Zr3PtGa5 (P-62m)

This crystal was modelled from Zr3RhGa5 (P-62m; itself a constructed crystal) by replacing Rh by Pt.

Method
Structure relaxed by r2SCAN in our DFT code. Relaxed separately: PBEsol (our DFT code).

Computing times, on virtual CPUs of a shared AMD EPYC server
Method | k-points | One run
r2SCAN (our DFT code) | 6×6×8 | 87 s on 1 CPU
PBEsol (our DFT code) | 6×6×8 | 56 s on 1 CPU
OFR2 (VASP) | 6×6×8 | not given
LAK (VASP) | 6×6×8 | not given
HSE06 (our DFT code) | 6×6×8 | 47 s on 8 CPUs
One run is the wall time to compute the 9-atom cell from scratch, at fixed geometry with those k-points, plus any analysis of its bands, orbitals and charges, which differs between methods.

The resistivity is only the part that phonons cause in a perfect, ordered crystal, by the Boltzmann equation with harmonic phonons and no thermal expansion. In tests, half of 74 compounds measured 1.1 to 2 times r2SCAN's value, or 1.2 to 2.1 times PBEsol's, in part from their defects. A quarter measured more, carbides often several times as much, and a few about a third less than was computed. Spin-orbit coupling is left out, and can matter with Pt: in tests with Ta, W, Re, Ir and Pt, leaving it out put the resistivity 4 to 36% low. With a mean free path under about 3 nm a real metal's resistivity begins to saturate. That is left out, and may be why PBEsol puts titanium's and vanadium's about 25% high. Vanadium's is 60% high in r2SCAN, which makes its coupling too strong. The mean over directions is the inverse of the mean conductivity, and is near a polycrystal's value.

Structure
data_Zr3PtGa5
_symmetry_space_group_name_H-M 'P-62m'
_symmetry_Int_Tables_number 189
_cell_length_a 6.657
_cell_length_b 6.657
_cell_length_c 4.074
_cell_angle_alpha 90
_cell_angle_beta 90
_cell_angle_gamma 120
loop_
_atom_site_label
_atom_site_fract_x
_atom_site_fract_y
_atom_site_fract_z
Ga1 0.3333 0.6667 0.5
Ga2 0 0.7521 0.5
Zr1 0 0.4221 0
Pt1 0 0 0

Properties
Property | Method and value
Formation energy (eV/atom) | r2SCAN gives −0.733, PBEsol gives −0.714
Volume per atom (Å³) | r2SCAN gives 17.37, PBEsol gives 17.03
Resistivity from phonons at 300 K (mean over directions), in μΩ cm | r2SCAN gives 127, PBEsol gives 100
Bulk modulus (GPa) | PBEsol gives 139

It has no band gap in r2SCAN, and the states at the Fermi level are mainly Zr d. It has none in HSE06 either.

Stability
At 0 K, r2SCAN finds no imaginary vibration in a supercell of 108 atoms.